Relaxed point defects in Bi2Mg4O9 (P3c1)

Each is one defect in a periodic cell, named by the atoms that it adds and removes. Nearby atoms may have rearranged, and its site needn't be the most stable one. Unless it was free, the lattice is the bulk crystal's, which may come from another functional.

Bi in place of one O atom (Bi17Mg32O71, charge +4, atomic moments summing to 0.9 μB), loosely relaxed in r2SCAN:
120
Lattice="10.6003 0 0 5.3002 9.1802 0 0 0 14.2262" pbc="T T T"
Bi 2.692 4.614 0.039
Bi 7.925 4.611 0.028
Bi 5.324 9.127 0.119
Bi 10.604 9.165 0.077
O 9.836 4.714 0.843
O 4.552 4.427 0.91
O 7.138 6.286 0.915
O 12.431 6.261 0.92
O 14.801 7.531 0.918
O 9.536 7.643 0.926
O 12.488 9.013 0.917
O 4.582 1.696 0.956
O 1.849 2.965 0.958
O 6.949 3.043 0.959
O 7.259 9.017 0.953
Bi 10.484 2.891 1.679
Mg 2.817 1.443 1.845
Mg 5.306 6.091 1.813
Mg 10.615 6.23 1.834
Mg 7.631 1.449 1.933
Mg 7.926 7.627 2.447
Mg 13.291 7.618 2.425
Mg 5.253 3.096 2.476
O 3.433 0.115 3.333
O 8.736 0.218 3.251
O 3.422 2.871 3.343
O 11.301 4.515 3.267
O 6.08 4.727 3.308
O 3.678 6.091 3.303
O 9.006 6.1 3.319
O 6.076 7.487 3.294
O 11.417 7.465 3.307
O 6.284 1.542 3.377
O 0.944 1.585 3.385
O 8.8 2.933 3.406
Mg 2.641 4.573 4.018
Mg 7.888 4.617 4.071
Mg 5.271 9.115 4.066
Mg 10.58 9.143 4.093
Mg 10.575 3.036 4.424
Bi 2.688 1.486 4.731
Bi 5.27 6.106 4.677
Bi 10.563 6.155 4.708
Bi 7.882 1.485 4.753
O 12.461 5.932 5.637
O 4.55 1.371 5.716
O 9.84 1.512 5.67
O 7.115 3.233 5.692
O 12.267 3.17 5.657
O 9.63 4.446 5.657
O 4.176 4.516 5.67
O 7.206 5.944 5.671
O 9.754 7.834 5.692
O 15.051 7.868 5.654
O 6.852 9.131 5.677
O 12.156 9.091 5.684
Mg 13.243 7.642 6.645
Mg 5.264 3.052 6.664
Mg 7.942 7.621 6.652
Mg 10.581 3.048 6.91
Bi 7.905 4.573 7.245
Bi 13.236 4.596 7.227
Bi 5.306 9.147 7.245
Bi 10.581 9.171 7.278
O 6.099 1.717 8.027
O 3.647 3.003 8.024
O 6.017 4.427 8.025
O 8.798 6.244 8.024
O 14.058 6.312 7.998
O 6.373 7.576 8.006
O 11.685 7.61 8.014
O 8.682 9 8.031
O 14.011 9.078 8.017
O 11.402 1.672 8.095
O 8.985 3.035 8.103
O 11.364 4.449 8.092
Mg 7.898 1.54 8.949
Mg 5.28 6.114 8.924
Mg 10.637 6.151 8.934
Mg 2.638 1.479 8.955
Mg 10.595 3.05 9.474
Mg 5.292 3.072 9.591
Mg 7.927 7.648 9.581
Mg 13.259 7.644 9.582
O 1.856 0.148 10.413
O 7.151 0.16 10.369
O 4.232 1.527 10.374
O 7.158 2.909 10.42
O 4.473 4.751 10.377
O 6.891 6.104 10.367
O 12.177 6.116 10.388
O 4.52 7.533 10.385
O 9.8 7.472 10.375
O 9.648 1.666 10.621
O 1.692 2.933 10.591
O 9.858 4.54 10.661
Mg 7.91 4.609 11.132
Mg 10.594 9.172 11.124
Mg 13.254 4.614 11.157
Mg 5.32 9.17 11.203
Bi 2.7 1.494 11.812
Bi 7.889 1.5 11.814
Bi 5.3 6.128 11.756
Bi 10.616 6.173 11.81
Mg 10.607 3.057 12.039
O 6.377 4.524 12.746
O 8.689 5.99 12.747
O 0.824 1.386 12.789
O 6.011 1.394 12.782
O 3.513 3.234 12.774
O 11.696 4.593 12.776
O 14.016 6 12.752
O 6.123 7.823 12.81
O 11.463 7.855 12.772
O 9.043 9.094 12.773
O 14.278 9.138 12.774
O 8.801 3.088 12.955
Mg 5.313 3.057 13.773
Mg 7.956 7.645 13.763
Mg 13.266 7.645 13.756

Bi in place of one Mg atom (Bi17Mg31O72, charge +3), loosely relaxed in r2SCAN:
120
Lattice="10.6003 0 0 5.3002 9.1802 0 0 0 14.2262" pbc="T T T"
Bi 7.949 4.589 0.153
Bi 13.24 4.617 0.168
Bi 10.63 9.173 0.168
Bi 15.878 9.156 0.169
O 4.462 1.706 0.9
O 9.788 1.71 0.928
O 6.874 3.019 0.931
O 12.189 3.01 0.9
O 4.536 4.435 0.929
O 9.846 4.444 0.931
O 7.127 6.304 0.932
O 12.407 6.323 0.931
O 9.523 7.622 0.929
O 14.818 7.582 0.931
O 12.522 9.041 0.931
O 7.196 9.05 0.9
Mg 2.649 1.529 1.829
Mg 7.958 1.54 1.824
Mg 5.305 6.106 1.825
Mg 10.586 6.122 1.825
Mg 5.3 3.053 2.469
Mg 10.603 3.062 2.469
Mg 13.25 7.649 2.479
Mg 7.945 7.65 2.469
O 3.461 0.147 3.305
O 8.77 0.154 3.296
O 1.047 1.516 3.305
O 6.35 1.523 3.302
O 3.44 2.922 3.305
O 8.753 2.934 3.302
O 6.115 4.72 3.303
O 11.405 4.736 3.302
O 3.699 6.095 3.296
O 8.981 6.112 3.303
O 6.095 7.507 3.303
O 11.38 7.517 3.296
Mg 5.306 0.007 4.048
Mg 13.24 4.59 4.048
Mg 5.303 9.17 4.048
Mg 7.95 4.589 4.082
Bi 2.649 1.528 4.665
Bi 7.964 1.54 4.656
Bi 5.301 6.099 4.655
Bi 10.583 6.126 4.655
O 4.521 1.394 5.743
O 9.861 1.386 5.71
O 7.143 3.225 5.702
O 12.431 3.217 5.741
O 4.22 4.534 5.71
O 9.534 4.57 5.701
O 7.173 5.969 5.702
O 12.485 6.006 5.656
O 9.769 7.845 5.71
O 15.055 7.806 5.656
O 12.211 9.132 5.657
O 6.897 9.155 5.742
Mg 5.33 3.062 6.633
Mg 10.582 3.082 6.633
Mg 7.938 7.621 6.633
Mg 13.25 7.648 6.628
Bi 7.95 4.589 7.24
Bi 13.216 4.671 7.176
Bi 15.846 9.107 7.175
Bi 10.69 9.167 7.176
O 9.034 3.022 8.046
O 6.052 4.435 8.046
O 8.766 6.31 8.047
O 14.08 6.315 8.031
O 11.682 7.595 8.03
O 13.989 9.032 8.031
O 6.089 1.703 8.067
O 11.382 1.691 8.087
O 3.722 3.065 8.086
O 11.38 4.42 8.066
O 6.38 7.643 8.067
O 8.744 9.007 8.089
Bi 2.65 1.528 9.004
Mg 7.953 1.524 8.963
Mg 5.294 6.12 8.964
Mg 10.604 6.124 8.964
Mg 5.41 3.143 9.621
Mg 10.472 3.112 9.621
Mg 7.968 7.51 9.623
Mg 13.25 7.649 9.608
O 7.139 0.157 10.42
O 9.558 1.509 10.428
O 7.2 2.925 10.427
O 4.477 4.735 10.428
O 9.765 4.771 10.426
O 6.883 6.069 10.427
O 12.193 6.102 10.42
O 4.516 7.507 10.422
O 9.812 7.522 10.429
O 1.892 0.144 10.462
O 4.227 1.565 10.459
O 1.828 2.877 10.459
Mg 13.259 4.628 11.231
Mg 10.63 9.15 11.231
Mg 15.86 9.168 11.232
Mg 7.95 4.589 11.252
Bi 7.95 1.526 11.821
Bi 5.296 6.118 11.822
Bi 10.601 6.12 11.821
Bi 2.65 1.53 12.049
O 6.028 1.382 12.79
O 11.323 1.398 12.798
O 8.769 3.237 12.814
O 3.498 3.263 12.796
O 11.686 4.529 12.79
O 6.369 4.555 12.814
O 8.71 5.975 12.814
O 13.998 5.97 12.813
O 11.421 7.839 12.812
O 6.133 7.856 12.79
O 9.026 9.106 12.797
O 14.328 9.137 12.812
Mg 5.32 3.066 13.787
Mg 10.582 3.074 13.787
Mg 7.945 7.626 13.788
Mg 13.249 7.649 13.77

Bi in place of one Mg atom (Bi17Mg31O72, charge +1), loosely relaxed in r2SCAN:
120
Lattice="10.6003 0 0 5.3002 9.1802 0 0 0 14.2262" pbc="T T T"
Bi 7.949 4.588 0.144
Bi 13.248 4.604 0.159
Bi 10.614 9.174 0.158
Bi 15.888 9.17 0.16
O 4.469 1.709 0.921
O 9.782 1.713 0.937
O 6.874 3.019 0.929
O 12.184 3.016 0.922
O 4.542 4.44 0.937
O 9.847 4.443 0.93
O 7.127 6.305 0.929
O 12.418 6.313 0.933
O 9.524 7.614 0.938
O 14.822 7.596 0.931
O 7.196 9.043 0.92
O 12.509 9.037 0.93
Mg 2.649 1.529 1.839
Mg 7.951 1.535 1.82
Mg 5.304 6.115 1.82
Mg 10.595 6.117 1.822
Mg 5.298 3.06 2.469
Mg 10.598 3.057 2.469
Mg 7.951 7.648 2.469
Mg 13.249 7.648 2.469
O 3.46 0.147 3.31
O 8.758 0.155 3.283
O 1.048 1.517 3.31
O 6.334 1.516 3.298
O 3.439 2.922 3.311
O 8.737 2.934 3.284
O 6.123 4.735 3.285
O 11.417 4.726 3.301
O 3.706 6.106 3.283
O 8.989 6.098 3.286
O 6.096 7.524 3.299
O 11.384 7.506 3.284
Mg 10.588 0.002 4.061
Mg 2.658 4.598 4.061
Mg 7.949 4.588 4.083
Mg 10.602 9.168 4.06
Bi 2.649 1.528 4.684
Bi 7.95 1.542 4.654
Bi 5.309 6.112 4.654
Bi 10.588 6.114 4.656
O 12.499 5.999 5.648
O 15.053 7.824 5.647
O 12.194 9.124 5.647
O 9.831 1.383 5.668
O 7.126 3.23 5.682
O 4.231 4.561 5.669
O 9.536 4.556 5.686
O 7.185 5.981 5.685
O 9.783 7.824 5.666
O 4.508 1.392 5.765
O 12.44 3.207 5.766
O 6.9 9.166 5.765
Mg 5.324 3.081 6.647
Mg 10.569 3.067 6.649
Mg 13.248 7.649 6.622
Mg 7.959 7.618 6.65
Bi 7.948 4.586 7.246
Bi 13.246 4.689 7.202
Bi 10.688 9.134 7.202
Bi 15.816 9.125 7.203
O 6.064 4.455 8.045
O 14.108 6.36 8.019
O 11.701 7.553 8.02
O 13.937 9.036 8.02
O 6.087 1.694 8.061
O 11.161 1.69 8.086
O 9.005 3.026 8.05
O 3.842 3.261 8.086
O 11.388 4.42 8.063
O 8.774 6.28 8.053
O 6.375 7.649 8.062
O 8.853 8.817 8.085
Bi 2.651 1.531 8.849
Mg 7.94 1.528 8.96
Mg 5.304 6.127 8.961
Mg 10.605 6.109 8.961
Mg 5.379 3.139 9.622
Mg 10.489 3.084 9.622
Mg 7.981 7.539 9.621
Mg 13.25 7.648 9.585
O 7.13 0.148 10.423
O 9.543 1.502 10.443
O 7.187 2.927 10.43
O 4.481 4.75 10.444
O 9.771 4.757 10.432
O 6.892 6.079 10.43
O 12.205 6.098 10.424
O 4.515 7.518 10.424
O 9.825 7.511 10.444
O 1.892 0.117 10.497
O 4.253 1.576 10.499
O 1.806 2.893 10.503
Mg 7.95 4.588 11.244
Mg 13.253 4.605 11.232
Mg 10.613 9.168 11.231
Mg 15.886 9.173 11.23
Bi 7.944 1.521 11.817
Bi 5.295 6.126 11.817
Bi 10.61 6.117 11.818
Bi 2.65 1.53 11.953
O 6.041 1.384 12.807
O 11.329 1.39 12.825
O 8.769 3.234 12.817
O 3.49 3.261 12.825
O 11.678 4.541 12.811
O 6.367 4.556 12.817
O 8.712 5.976 12.817
O 14.001 5.98 12.82
O 6.129 7.844 12.806
O 11.429 7.832 12.819
O 9.03 9.114 12.824
O 14.32 9.134 12.82
Mg 5.312 3.064 13.786
Mg 10.589 3.067 13.786
Mg 7.948 7.635 13.785
Mg 13.25 7.649 13.774

Bi in place of one Mg atom (Bi17Mg31O72, charge +2, atomic moments summing to 0.9 μB), loosely relaxed in r2SCAN:
120
Lattice="10.6003 0 0 5.3002 9.1802 0 0 0 14.2262" pbc="T T T"
Bi 7.949 4.589 0.148
Bi 13.246 4.611 0.159
Bi 10.62 9.17 0.159
Bi 15.88 9.165 0.161
O 4.465 1.707 0.91
O 9.785 1.711 0.934
O 6.873 3.019 0.929
O 12.187 3.013 0.91
O 4.539 4.438 0.934
O 9.847 4.443 0.93
O 7.127 6.305 0.93
O 12.413 6.318 0.932
O 9.523 7.618 0.935
O 14.82 7.59 0.932
O 7.195 9.048 0.909
O 12.514 9.038 0.931
Mg 2.649 1.529 1.836
Mg 7.954 1.537 1.821
Mg 5.304 6.111 1.822
Mg 10.59 6.119 1.822
Mg 5.299 3.058 2.468
Mg 10.599 3.058 2.468
Mg 7.949 7.649 2.468
Mg 13.249 7.649 2.476
O 3.461 0.147 3.308
O 8.765 0.155 3.288
O 1.047 1.516 3.307
O 6.343 1.521 3.301
O 3.439 2.923 3.308
O 8.743 2.933 3.294
O 6.119 4.729 3.294
O 11.409 4.731 3.302
O 3.702 6.1 3.288
O 8.986 6.105 3.295
O 6.096 7.514 3.301
O 11.382 7.512 3.289
Mg 7.95 4.589 4.082
Mg 13.248 4.594 4.056
Mg 10.605 9.178 4.056
Mg 15.896 9.175 4.055
Bi 2.648 1.528 4.673
Bi 7.958 1.535 4.658
Bi 5.301 6.107 4.657
Bi 10.589 6.123 4.658
O 9.845 1.386 5.687
O 7.134 3.228 5.693
O 4.227 4.548 5.687
O 9.535 4.562 5.693
O 7.18 5.976 5.693
O 12.492 6.001 5.655
O 9.775 7.833 5.686
O 15.055 7.816 5.654
O 12.201 9.128 5.655
O 4.515 1.391 5.754
O 12.436 3.213 5.753
O 6.897 9.161 5.753
Mg 5.326 3.072 6.641
Mg 10.577 3.075 6.641
Mg 7.948 7.62 6.641
Mg 13.25 7.648 6.625
Bi 7.95 4.589 7.243
Bi 13.238 4.682 7.191
Bi 10.687 9.145 7.192
Bi 15.827 9.12 7.191
O 9.019 3.026 8.048
O 6.06 4.445 8.046
O 8.771 6.294 8.049
O 14.095 6.339 8.026
O 11.692 7.573 8.025
O 13.963 9.035 8.026
O 6.089 1.697 8.063
O 11.267 1.691 8.085
O 3.783 3.165 8.085
O 11.386 4.422 8.063
O 6.376 7.647 8.063
O 8.8 8.907 8.085
Bi 2.65 1.528 8.945
Mg 7.946 1.526 8.962
Mg 5.299 6.124 8.962
Mg 10.606 6.117 8.962
Mg 5.394 3.141 9.621
Mg 10.481 3.099 9.621
Mg 7.974 7.524 9.622
Mg 13.25 7.648 9.597
O 7.133 0.153 10.421
O 9.551 1.506 10.434
O 7.193 2.927 10.428
O 4.48 4.743 10.435
O 9.768 4.764 10.429
O 6.888 6.074 10.428
O 12.2 6.099 10.421
O 4.516 7.514 10.422
O 9.818 7.516 10.435
O 1.891 0.126 10.484
O 4.244 1.571 10.483
O 1.814 2.886 10.485
Mg 7.95 4.589 11.248
Mg 13.257 4.616 11.231
Mg 10.62 9.158 11.231
Mg 15.873 9.171 11.231
Bi 7.949 1.521 11.817
Bi 5.294 6.123 11.817
Bi 10.606 6.121 11.817
Bi 2.65 1.528 11.991
O 6.036 1.383 12.798
O 11.327 1.393 12.812
O 8.768 3.235 12.815
O 3.493 3.26 12.811
O 11.681 4.535 12.8
O 6.368 4.556 12.816
O 8.712 5.975 12.815
O 14.001 5.976 12.816
O 6.13 7.848 12.799
O 11.426 7.833 12.815
O 9.027 9.111 12.811
O 14.322 9.136 12.816
Mg 5.315 3.066 13.785
Mg 10.585 3.07 13.786
Mg 7.947 7.631 13.786
Mg 13.249 7.649 13.771

One Mg vacancy (Bi36Mg71O162, charge -2), relaxed in r2SCAN:
269
Lattice="-15.9005 0 0 -7.9503 -13.7703 0 -7.9503 4.5901 14.2262" pbc="T T T"
Bi -21.198 -9.187 0.132
Bi -15.891 -9.181 0.127
Bi -10.595 -9.174 0.132
Bi -18.556 -4.598 0.127
Bi -13.254 -4.582 0.127
Bi -7.951 -4.448 0.132
Bi -10.476 -0.07 0.133
Bi -5.423 -0.072 0.133
Bi -15.909 0.002 0.132
O -19.331 -12.114 0.922
O -14.072 -12.057 0.938
O -8.787 -12.056 0.932
O -22.267 -10.761 0.932
O -11.67 -10.734 0.942
O -19.307 -9.338 0.94
O -13.999 -9.318 0.935
O -8.698 -9.313 0.932
O -16.72 -7.469 0.935
O -11.41 -7.462 0.94
O -6.111 -7.477 0.942
O -19.621 -6.168 0.934
O -14.323 -6.155 0.935
O -8.994 -6.094 0.922
O -16.659 -4.736 0.935
O -6.055 -4.735 0.938
O -14.082 -2.874 0.933
O -16.984 -1.56 0.94
O -11.674 -1.568 0.939
O -3.476 -0.152 0.922
O -14.021 -0.149 0.941
O -16.97 -10.723 0.953
O -11.379 -4.745 0.952
O -3.452 -2.892 0.952
O -8.843 -2.936 1.101
O -6.287 -1.6 1.102
O -8.72 -0.055 1.1
Mg -21.163 -12.257 1.816
Mg -10.634 -12.265 1.816
Mg -18.549 -7.657 1.838
Mg -13.244 -7.646 1.838
Mg -7.954 -7.609 1.816
Mg -15.907 -3.057 1.837
Mg -15.89 -12.193 1.869
Mg -10.646 -3.075 1.869
Mg -5.264 -3.092 1.869
Mg -7.95 -1.53 2.329
Mg -23.851 -10.71 2.468
Mg -18.551 -10.719 2.468
Mg -13.251 -10.715 2.47
Mg -21.205 -6.117 2.47
Mg -15.9 -6.12 2.472
Mg -10.593 -6.116 2.468
Mg -18.558 -1.525 2.468
Mg -13.246 -1.528 2.47
O -22.803 -12.256 3.305
O -12.208 -12.256 3.317
O -20.41 -10.847 3.302
O -15.097 -10.833 3.33
O -9.813 -10.845 3.306
O -23.036 -9.03 3.306
O -17.738 -9.03 3.313
O -12.436 -9.032 3.312
O -20.155 -7.664 3.311
O -14.856 -7.662 3.313
O -9.552 -7.662 3.302
O -17.758 -6.254 3.313
O -12.462 -6.257 3.314
O -7.16 -6.249 3.317
O -20.383 -4.458 3.329
O -15.087 -4.444 3.313
O -17.501 -3.073 3.313
O -12.22 -3.069 3.329
O -6.898 -3.075 3.34
O -15.11 -1.663 3.311
O -9.815 -1.668 3.34
O -17.74 0.149 3.302
O -12.433 0.145 3.317
O -7.137 0.154 3.34
O -17.509 -12.208 3.368
O -9.825 -4.47 3.369
O -4.467 -1.683 3.368
Mg -21.201 -9.183 4.09
Mg -15.903 -9.179 4.1
Mg -10.597 -9.179 4.091
Mg -18.549 -4.589 4.099
Mg -13.251 -4.593 4.099
Mg -7.965 -4.582 4.088
Mg -15.903 0.002 4.09
Mg -10.587 0.008 4.087
Mg -5.3 -0.016 4.088
Bi -21.201 -12.242 4.681
Bi -15.891 -12.243 4.705
Bi -10.602 -12.239 4.682
Bi -18.553 -7.65 4.689
Bi -13.249 -7.652 4.689
Bi -7.949 -7.649 4.682
Bi -15.899 -3.058 4.688
Bi -5.307 -3.066 4.705
Bi -10.603 -3.05 4.705
O -22.026 -10.531 5.692
O -16.719 -10.526 5.714
O -11.426 -10.527 5.697
O -24.919 -9.219 5.692
O -19.617 -9.223 5.699
O -14.316 -9.215 5.705
O -21.954 -7.792 5.697
O -16.658 -7.786 5.702
O -11.355 -7.787 5.7
O -19.373 -5.944 5.705
O -14.079 -5.943 5.702
O -8.775 -5.948 5.706
O -22.267 -4.64 5.714
O -16.965 -4.63 5.702
O -11.676 -4.626 5.715
O -19.307 -3.208 5.714
O -14.013 -3.201 5.705
O -8.708 -3.203 5.721
O -16.729 -1.35 5.699
O -11.437 -1.346 5.714
O -6.123 -1.349 5.721
O -19.612 -0.035 5.706
O -14.322 -0.042 5.697
O -9.021 -0.038 5.721
O -16.658 1.39 5.692
O -11.364 1.393 5.706
O -6.049 1.398 5.715
Mg -23.851 -10.71 6.663
Mg -18.549 -10.711 6.668
Mg -13.247 -10.707 6.67
Mg -21.2 -6.124 6.669
Mg -15.901 -6.12 6.67
Mg -10.601 -6.119 6.668
Mg -18.552 -1.53 6.668
Mg -13.255 -1.529 6.67
Mg -7.951 -1.53 6.674
Bi -26.498 -9.18 7.253
Bi -21.202 -9.183 7.253
Bi -15.901 -9.179 7.257
Bi -23.851 -4.592 7.254
Bi -18.55 -4.59 7.257
Bi -13.251 -4.591 7.257
Bi -21.199 0.001 7.255
Bi -15.902 0.003 7.253
Bi -10.602 0.001 7.254
O -25.427 -10.752 8.036
O -20.125 -10.751 8.043
O -23.098 -9.324 8.036
O -12.498 -9.318 8.041
O -25.678 -7.464 8.044
O -20.372 -7.468 8.041
O -22.778 -6.158 8.049
O -14.832 -1.574 8.041
O -17.798 -0.145 8.043
O -12.495 -0.145 8.049
O -20.38 1.713 8.049
O -15.076 1.715 8.036
O -14.829 -10.748 8.052
O -17.796 -9.32 8.053
O -15.079 -7.464 8.053
O -17.476 -6.16 8.053
O -12.181 -6.161 8.053
O -20.445 -4.735 8.052
O -15.148 -4.736 8.053
O -9.846 -4.738 8.055
O -23.029 -2.879 8.059
O -17.725 -2.878 8.053
O -12.429 -2.878 8.052
O -20.125 -1.568 8.055
O -9.53 -1.567 8.059
O -7.193 -0.144 8.059
O -9.78 1.715 8.055
Mg -23.848 -7.651 8.963
Mg -13.249 -7.652 8.969
Mg -18.553 -7.65 8.969
Mg -21.199 -3.058 8.962
Mg -15.899 -3.058 8.969
Mg -10.6 -3.063 8.962
Mg -18.551 1.532 8.963
Mg -13.252 1.528 8.963
Mg -7.953 1.53 8.962
Mg -26.496 -6.128 9.603
Mg -21.197 -6.118 9.595
Mg -15.901 -6.12 9.606
Mg -23.851 -1.53 9.602
Mg -18.547 -1.522 9.602
Mg -13.251 -1.534 9.596
Mg -21.204 3.063 9.595
Mg -15.901 3.06 9.622
Mg -10.609 3.06 9.602
O -24.671 -9.021 10.398
O -19.365 -9.029 10.421
O -14.075 -9.03 10.418
O -27.55 -7.665 10.421
O -22.247 -7.651 10.391
O -16.953 -7.659 10.433
O -24.638 -6.255 10.428
O -14.042 -6.261 10.433
O -19.334 -6.246 10.418
O -22.01 -4.435 10.426
O -16.708 -4.439 10.433
O -11.414 -4.445 10.425
O -24.896 -3.079 10.429
O -19.595 -3.072 10.425
O -14.294 -3.084 10.418
O -21.987 -1.661 10.43
O -16.688 -1.666 10.421
O -11.387 -1.672 10.425
O -14.054 0.142 10.39
O -8.77 0.15 10.429
O -19.366 0.151 10.427
O -22.255 1.517 10.425
O -16.955 1.505 10.397
O -11.649 1.514 10.427
O -19.351 2.919 10.39
O -14.027 2.925 10.397
O -8.743 2.927 10.425
Mg -26.506 -9.191 11.211
Mg -21.207 -9.17 11.21
Mg -15.906 -9.176 11.212
Mg -23.846 -4.6 11.213
Mg -18.545 -4.587 11.212
Mg -13.251 -4.596 11.212
Mg -21.195 0.009 11.213
Mg -15.889 0.001 11.21
Mg -10.611 0.001 11.213
Bi -23.841 -7.671 11.802
Bi -13.245 -7.662 11.813
Bi -18.565 -7.648 11.813
Bi -21.195 -3.058 11.808
Bi -10.601 -3.066 11.808
Bi -15.892 -3.048 11.813
Bi -18.538 1.548 11.802
Bi -13.274 1.532 11.802
Bi -7.955 1.534 11.808
O -22.701 -9.155 12.729
O -15.13 1.288 12.729
O -17.823 3.277 12.729
O -28.097 -9.196 12.817
O -17.485 -9.227 12.811
O -25.72 -7.789 12.811
O -20.416 -7.789 12.817
O -15.155 -7.789 12.811
O -28.318 -5.938 12.812
O -23.022 -5.926 12.806
O -17.719 -5.931 12.811
O -25.439 -4.633 12.818
O -20.136 -4.634 12.814
O -14.828 -4.639 12.811
O -23.093 -3.188 12.811
O -17.799 -3.194 12.811
O -12.495 -3.196 12.814
O -25.666 -1.357 12.81
O -20.369 -1.354 12.818
O -15.088 -1.374 12.816
O -22.794 -0.045 12.811
O -17.496 -0.02 12.81
O -12.172 -0.05 12.805
O -20.459 1.386 12.805
O -9.844 1.398 12.817
O -23.021 3.239 12.814
O -12.437 3.218 12.81
Mg -26.498 -6.157 13.79
Mg -21.198 -6.149 13.781
Mg -15.901 -6.12 13.777
Mg -23.851 -1.53 13.781
Mg -18.52 -1.509 13.79
Mg -13.277 -1.518 13.781
Mg -21.177 3.077 13.78
Mg -10.634 3.076 13.789
